Relaxed structures: P42/mnm SnO2(100) on F-43m SiC(100)

4 cells of SnO2(100) on 6 of SiC(100), with [001] along [01-1]; the film is strained by −2.9% and −4.0% in the plane and +4.3% along its normal. The learned potential PET-MAD placed the film on the substrate, for up to three pairs of terminations. DFT then relaxed up to 6 Å on each side of the interface, with the rest of the substrate held and the rest of the film rigid, and the same atoms of each slab alone.

The interface (54 C, 64 O, 54 Si and 32 Sn atoms), relaxed in r2SCAN+rVV10:
204
Lattice="0 6.1523 0 -9.2285 -3.0762 0 0 0 53.76" pbc="T T F"
Si -7.7 -1.528 6.653
Si -4.624 1.548 6.653
Si -1.548 4.625 6.653
C -7.69 -2.406 8.293
C -7.691 -0.663 8.296
C -4.614 0.67 8.293
C -4.614 2.413 8.296
C -1.538 3.746 8.293
C -1.538 5.489 8.296
Si -6.152 0.004 9.233
Si -3.078 0.002 9.233
Si 0 0.004 9.233
Si -6.154 3.078 9.233
Si -3.076 3.081 9.233
Si -0.002 3.078 9.233
C -6.071 -1.535 10.337
C -9.147 1.541 10.337
C -6.234 1.541 10.339
C -2.994 1.541 10.337
C -0.082 1.541 10.339
C -3.158 4.617 10.339
Si -7.691 -1.536 11.4
Si -4.615 1.541 11.4
Si -1.539 4.617 11.4
Si -4.615 -1.536 11.47
Si -7.691 1.54 11.47
Si -1.538 1.54 11.47
C -7.691 -0.013 12.52
C -4.615 0.017 12.519
C -1.538 -0.013 12.52
C -7.691 3.093 12.519
C -4.615 3.063 12.52
C -1.538 3.093 12.519
Si -6.152 0 13.605
Si -3.076 0 13.605
Si 0 0 13.605
Si -6.152 3.076 13.605
Si -3.076 3.076 13.605
Si 0 3.076 13.605
C -6.152 -1.538 14.693
C -6.152 1.538 14.693
C -3.076 1.538 14.693
C 0 1.538 14.693
C -3.076 4.614 14.693
C 0 4.614 14.693
Si -7.69 -1.538 15.78
Si -4.614 -1.538 15.78
Si -7.69 1.538 15.78
Si -4.614 1.538 15.78
Si -1.538 1.538 15.78
Si -1.538 4.614 15.78
C -7.69 0 16.868
C -4.614 0 16.868
C -1.538 0 16.868
C -7.69 3.076 16.868
C -4.614 3.076 16.868
C -1.538 3.076 16.868
Si -6.152 0 17.956
Si -3.076 0 17.956
Si 0 0 17.956
Si -6.152 3.076 17.956
Si -3.076 3.076 17.956
Si 0 3.076 17.956
C -6.152 -1.538 19.043
C -6.152 1.538 19.043
C -3.076 1.538 19.043
C 0 1.538 19.043
C -3.076 4.614 19.043
C 0 4.614 19.043
Si -7.69 -1.538 20.131
Si -4.614 -1.538 20.131
Si -7.69 1.538 20.131
Si -4.614 1.538 20.131
Si -1.538 1.538 20.131
Si -1.538 4.614 20.131
C -7.699 0 21.229
C -4.626 0 21.215
C -1.53 0 21.203
C -7.693 3.076 21.207
C -4.622 3.076 21.223
C -1.516 3.076 21.226
Si -6.167 0 22.313
Si -3.072 0 22.268
Si -9.222 3.076 22.298
Si -6.175 3.076 22.308
Si -3.065 3.076 22.283
Si -9.215 0 22.354
C -3.068 1.528 23.337
C -3.068 4.624 23.337
C -9.214 -1.588 23.439
C -6.178 -1.542 23.394
C -6.178 1.542 23.394
C -9.214 1.587 23.439
Si -4.602 1.538 24.434
Si -4.602 4.615 24.435
Si -1.581 1.538 24.46
Si -1.582 4.612 24.46
Si -7.651 -1.525 24.573
Si -7.651 1.525 24.573
C -4.689 0 25.404
C -4.508 3.076 25.442
C -1.56 3.075 25.468
C -7.937 0 25.583
C -1.648 -0.002 25.649
C -7.422 3.076 25.762
Si -3.305 0 26.442
Si -0.195 3.075 26.602
Si -5.763 3.075 26.724
Sn -9.173 3.075 26.977
O -0.248 1.859 27.759
O -0.249 4.291 27.76
O -5.47 1.842 27.871
O -5.471 4.307 27.873
Sn -4.379 -0.003 28.795
Sn -4.468 3.074 29.186
Sn -8.732 -0.002 29.389
O -3.33 1.547 29.675
O -3.329 4.599 29.675
O -7.796 -1.624 29.818
O -7.795 1.619 29.817
O -5.588 -0.003 30.448
O -1.159 -0.003 30.472
O -1.131 3.073 30.487
O -5.565 3.073 30.77
Sn -2.051 1.493 31.401
Sn -2.051 4.654 31.402
Sn -6.678 -1.542 31.451
Sn -6.678 1.536 31.451
O -7.673 -0.003 32.308
O -3.097 -0.003 32.326
O -3.049 3.073 32.264
O -7.623 3.073 32.395
O -5.361 -1.53 33.017
O -5.361 1.523 33.017
O -0.732 1.542 32.987
O -0.732 4.604 32.988
Sn -8.994 -0.004 33.903
Sn -4.38 -0.004 33.903
Sn -8.994 3.072 33.903
Sn -4.38 3.072 33.903
O -8.068 -1.538 34.853
O -8.068 1.539 34.853
O -3.453 1.539 34.853
O -3.453 4.615 34.853
O -5.761 0.001 35.432
O -1.147 0.001 35.432
O -5.761 3.077 35.432
O -1.147 3.077 35.432
Sn -6.687 -1.541 36.382
Sn -6.687 1.535 36.382
Sn -2.073 1.535 36.382
Sn -2.073 4.611 36.382
O -7.616 -0.008 37.329
O -3.002 -0.007 37.329
O -7.616 3.069 37.329
O -3.002 3.069 37.329
O -5.308 -1.546 37.913
O -5.308 1.53 37.913
O -0.694 1.53 37.913
O -0.694 4.606 37.913
Sn -8.994 -0.004 38.861
Sn -4.38 -0.004 38.861
Sn -8.994 3.072 38.861
Sn -4.38 3.072 38.861
O -8.068 -1.538 39.81
O -8.068 1.539 39.81
O -3.453 1.539 39.81
O -3.453 4.615 39.81
O -5.761 0.001 40.39
O -1.147 0.001 40.39
O -5.761 3.077 40.39
O -1.147 3.077 40.39
Sn -6.687 -1.541 41.34
Sn -6.687 1.535 41.34
Sn -2.073 1.535 41.34
Sn -2.073 4.611 41.34
O -7.657 -0.003 42.241
O -3.043 -0.003 42.241
O -7.657 3.073 42.241
O -3.043 3.073 42.241
O -5.349 -1.544 42.916
O -5.349 1.532 42.916
O -0.735 1.532 42.916
O -0.735 4.609 42.916
Sn -8.982 -0.005 43.813
Sn -4.368 -0.006 43.813
Sn -8.982 3.071 43.813
Sn -4.368 3.071 43.813
O -7.954 -1.543 44.669
O -7.954 1.533 44.669
O -3.34 1.533 44.669
O -3.34 4.609 44.669
O -5.589 -0.004 45.464
O -0.975 -0.004 45.464
O -5.589 3.072 45.464
O -0.975 3.072 45.464
Sn -6.728 -1.542 46.295
Sn -6.728 1.534 46.295
Sn -2.114 1.534 46.295
Sn -2.114 4.61 46.295
O -7.382 -0.004 47.342
O -2.768 -0.004 47.342
O -7.382 3.072 47.342
O -2.768 3.072 47.342

The strained slab of P42/mnm SnO2(100) alone (64 O and 32 Sn atoms), relaxed in r2SCAN+rVV10:
96
Lattice="0 6.1523 0 -9.2285 -3.0762 0 0 0 33.6" pbc="T T F"
O -5.107 -1.542 7.085
O -5.107 1.534 7.085
O -0.493 1.534 7.085
O -0.493 4.61 7.085
Sn -9.062 -0.004 8.13
Sn -4.448 -0.004 8.13
Sn -9.062 3.072 8.13
Sn -4.448 3.072 8.13
O -7.917 -1.542 8.958
O -7.917 1.534 8.958
O -3.303 1.534 8.958
O -3.303 4.61 8.958
O -5.672 -0.004 9.752
O -1.058 -0.004 9.751
O -5.672 3.073 9.752
O -1.058 3.073 9.751
Sn -6.702 -1.542 10.609
Sn -6.702 1.534 10.609
Sn -2.088 1.535 10.609
Sn -2.088 4.611 10.609
O -7.681 -0.003 11.51
O -3.067 -0.003 11.509
O -7.681 3.073 11.51
O -3.067 3.073 11.509
O -5.374 -1.542 12.179
O -5.374 1.534 12.179
O -0.76 1.534 12.179
O -0.76 4.61 12.179
Sn -9.018 -0.004 13.082
Sn -4.404 -0.004 13.082
Sn -9.018 3.072 13.082
Sn -4.404 3.072 13.082
O -8.092 -1.538 14.032
O -8.092 1.538 14.032
O -3.477 1.538 14.032
O -3.477 4.615 14.032
O -5.785 0.001 14.611
O -1.171 0.001 14.611
O -5.785 3.077 14.611
O -1.171 3.077 14.611
Sn -6.711 -1.542 15.561
Sn -6.711 1.535 15.561
Sn -2.097 1.535 15.561
Sn -2.097 4.611 15.561
O -7.641 -0.008 16.508
O -3.026 -0.008 16.508
O -7.641 3.068 16.508
O -3.026 3.068 16.508
O -5.332 -1.546 17.092
O -5.332 1.53 17.092
O -0.718 1.53 17.092
O -0.718 4.606 17.092
Sn -9.018 -0.004 18.039
Sn -4.404 -0.004 18.039
Sn -9.018 3.072 18.039
Sn -4.404 3.072 18.039
O -8.092 -1.538 18.989
O -8.092 1.538 18.989
O -3.477 1.538 18.989
O -3.477 4.615 18.989
O -5.785 0.001 19.569
O -1.171 0.001 19.569
O -5.785 3.077 19.569
O -1.171 3.077 19.569
Sn -6.711 -1.542 20.518
Sn -6.711 1.535 20.518
Sn -2.097 1.535 20.518
Sn -2.097 4.611 20.518
O -7.681 -0.004 21.42
O -3.067 -0.004 21.42
O -7.681 3.073 21.42
O -3.067 3.073 21.42
O -5.374 -1.544 22.095
O -5.374 1.532 22.095
O -0.759 1.532 22.095
O -0.759 4.608 22.095
Sn -9.006 -0.006 22.992
Sn -4.392 -0.006 22.992
Sn -9.006 3.071 22.992
Sn -4.392 3.071 22.992
O -7.979 -1.543 23.848
O -7.979 1.533 23.848
O -3.364 1.533 23.848
O -3.364 4.609 23.848
O -5.614 -0.004 24.642
O -0.999 -0.005 24.642
O -5.614 3.072 24.642
O -0.999 3.072 24.642
Sn -6.752 -1.542 25.474
Sn -6.752 1.534 25.474
Sn -2.138 1.534 25.474
Sn -2.138 4.61 25.474
O -7.407 -0.005 26.521
O -2.792 -0.005 26.521
O -7.407 3.072 26.521
O -2.792 3.072 26.521

The interface (54 C, 64 O, 54 Si and 32 Sn atoms), relaxed in r2SCAN+rVV10:
204
Lattice="0 6.1523 0 -9.2285 -3.0762 0 0 0 53.76" pbc="T T F"
C -4.616 0.035 7.109
C -7.692 3.111 7.109
C -1.54 3.111 7.109
Si -5.89 0.003 8.267
Si -3.343 0.005 8.266
Si -8.966 3.08 8.267
Si -6.419 3.081 8.266
Si -2.813 3.08 8.267
Si -0.267 3.081 8.266
C -6.149 -1.536 9.317
C -9.226 1.54 9.317
C -6.156 1.541 9.316
C -3.073 1.54 9.317
C -0.004 1.541 9.316
C -3.08 4.617 9.316
Si -7.69 -1.525 10.415
Si -7.69 1.529 10.417
Si -1.537 1.529 10.417
Si -4.614 1.551 10.415
Si -4.614 4.606 10.417
Si -1.538 4.627 10.415
C -7.691 0.002 11.495
C -4.616 0.001 11.489
C -1.538 0.002 11.495
C -7.692 3.078 11.489
C -4.614 3.078 11.495
C -1.54 3.078 11.489
Si -6.152 0 12.587
Si -3.078 0 12.586
Si 0 0 12.587
Si -6.154 3.076 12.586
Si -3.076 3.077 12.587
Si -0.002 3.076 12.586
C -6.152 -1.538 13.665
C -6.152 1.538 13.665
C -3.076 1.538 13.665
C 0 1.538 13.665
C -3.076 4.614 13.665
C 0 4.614 13.665
Si -7.69 -1.538 14.752
Si -4.614 -1.538 14.752
Si -7.69 1.538 14.752
Si -4.614 1.538 14.752
Si -1.538 1.538 14.752
Si -1.538 4.614 14.752
C -7.69 0 15.84
C -4.614 0 15.84
C -1.538 0 15.84
C -7.69 3.076 15.84
C -4.614 3.076 15.84
C -1.538 3.076 15.84
Si -6.152 0 16.928
Si -3.076 0 16.928
Si 0 0 16.928
Si -6.152 3.076 16.928
Si -3.076 3.076 16.928
Si 0 3.076 16.928
C -6.152 -1.538 18.015
C -6.152 1.538 18.015
C -3.076 1.538 18.015
C 0 1.538 18.015
C -3.076 4.614 18.015
C 0 4.614 18.015
Si -7.69 -1.538 19.103
Si -4.614 -1.538 19.103
Si -7.69 1.538 19.103
Si -4.614 1.538 19.103
Si -1.538 1.538 19.103
Si -1.538 4.614 19.103
C -7.69 0 20.19
C -4.614 0 20.19
C -1.538 0 20.19
C -7.69 3.076 20.19
C -4.614 3.076 20.19
C -1.538 3.076 20.19
Si -9.209 -3.063 21.257
Si -9.227 0.009 21.29
Si -6.159 -0.012 21.301
Si -3.09 -0.006 21.258
Si -6.161 3.065 21.301
Si -3.084 3.067 21.283
C -9.212 -1.556 22.341
C -9.21 1.588 22.346
C -3.11 4.626 22.332
C -6.163 -1.556 22.408
C -6.178 1.522 22.417
C -3.092 1.505 22.354
Si -1.525 1.495 23.41
Si -1.555 4.699 23.371
Si -7.723 -1.515 23.496
Si -4.616 1.451 23.469
Si -7.739 1.571 23.529
Si -4.601 4.56 23.477
C -1.444 3.134 24.234
C -4.687 -0.086 24.613
C -7.772 -0.005 24.636
C -1.611 -0.002 24.599
C -4.504 2.974 24.564
C -7.744 3.176 24.645
Si -6.099 2.887 25.505
Si -2.7 2.858 25.469
Si -0.189 3.218 25.6
Si -3.188 -0.231 25.721
Si -6.235 0.056 25.727
Si -0.098 0.163 25.951
O -0.158 4.664 26.399
C -1.148 1.885 26.534
C -2.973 4.258 26.554
C -6.136 1.573 26.666
O -3.46 0.523 27.215
O -8.338 -2.65 27.419
O -3.898 3.517 27.497
Sn -7.13 -1.107 28.196
Sn -2.454 2.019 28.275
Sn -7.188 1.978 28.362
Sn -2.496 5.089 28.434
O -6.279 3.544 29.252
O -6.35 0.41 29.389
O -1.657 0.47 29.352
O -1.667 3.536 29.381
O -8.568 -1.072 29.767
O -3.947 -1.057 29.835
O -8.587 1.968 29.81
O -3.934 1.967 29.791
Sn -4.87 0.46 30.802
Sn -0.207 0.461 30.792
Sn -4.835 3.522 30.753
Sn -0.218 3.511 30.823
O -5.764 -1.109 31.741
O -5.791 2.011 31.718
O -1.139 5.072 31.745
O -1.138 1.977 31.757
O -8.076 -2.627 32.316
O -8.07 0.448 32.325
O -3.478 0.452 32.326
O -3.457 3.523 32.3
Sn -7.142 -1.09 33.262
Sn -7.142 1.987 33.262
Sn -2.528 1.987 33.262
Sn -2.528 5.063 33.262
O -6.216 0.453 34.212
O -1.601 0.453 34.212
O -6.216 3.529 34.212
O -1.601 3.529 34.212
O -8.524 -1.085 34.792
O -3.909 -1.085 34.792
O -8.524 1.991 34.792
O -3.909 1.991 34.792
Sn -4.835 0.449 35.741
Sn -0.221 0.449 35.741
Sn -4.835 3.525 35.741
Sn -0.221 3.525 35.741
O -5.764 -1.093 36.688
O -5.764 1.983 36.688
O -1.15 1.983 36.688
O -1.15 5.059 36.688
O -8.07 -2.632 37.272
O -8.07 0.444 37.272
O -3.456 0.444 37.272
O -3.456 3.52 37.272
Sn -7.142 -1.09 38.22
Sn -7.142 1.987 38.22
Sn -2.528 1.987 38.22
Sn -2.528 5.063 38.22
O -6.216 0.453 39.17
O -1.601 0.453 39.17
O -6.216 3.529 39.17
O -1.601 3.529 39.17
O -8.524 -1.085 39.749
O -3.909 -1.085 39.749
O -8.524 1.991 39.749
O -3.909 1.991 39.749
Sn -4.835 0.449 40.699
Sn -0.221 0.449 40.699
Sn -4.835 3.525 40.699
Sn -0.221 3.525 40.699
O -5.805 -1.089 41.6
O -5.805 1.987 41.6
O -1.191 1.987 41.6
O -1.191 5.063 41.6
O -8.112 -2.63 42.275
O -8.112 0.447 42.275
O -3.498 0.447 42.275
O -3.498 3.523 42.275
Sn -7.13 -1.091 43.173
Sn -7.13 1.985 43.173
Sn -2.516 1.985 43.173
Sn -2.516 5.061 43.173
O -6.102 0.447 44.029
O -1.488 0.447 44.029
O -6.102 3.523 44.029
O -1.488 3.523 44.029
O -8.352 -1.09 44.823
O -3.737 -1.09 44.823
O -8.352 1.986 44.823
O -3.737 1.986 44.823
Sn -4.876 0.448 45.654
Sn -0.262 0.448 45.654
Sn -4.876 3.524 45.654
Sn -0.262 3.524 45.654
O -5.53 -1.09 46.701
O -5.53 1.986 46.701
O -0.916 1.986 46.701
O -0.916 5.062 46.701
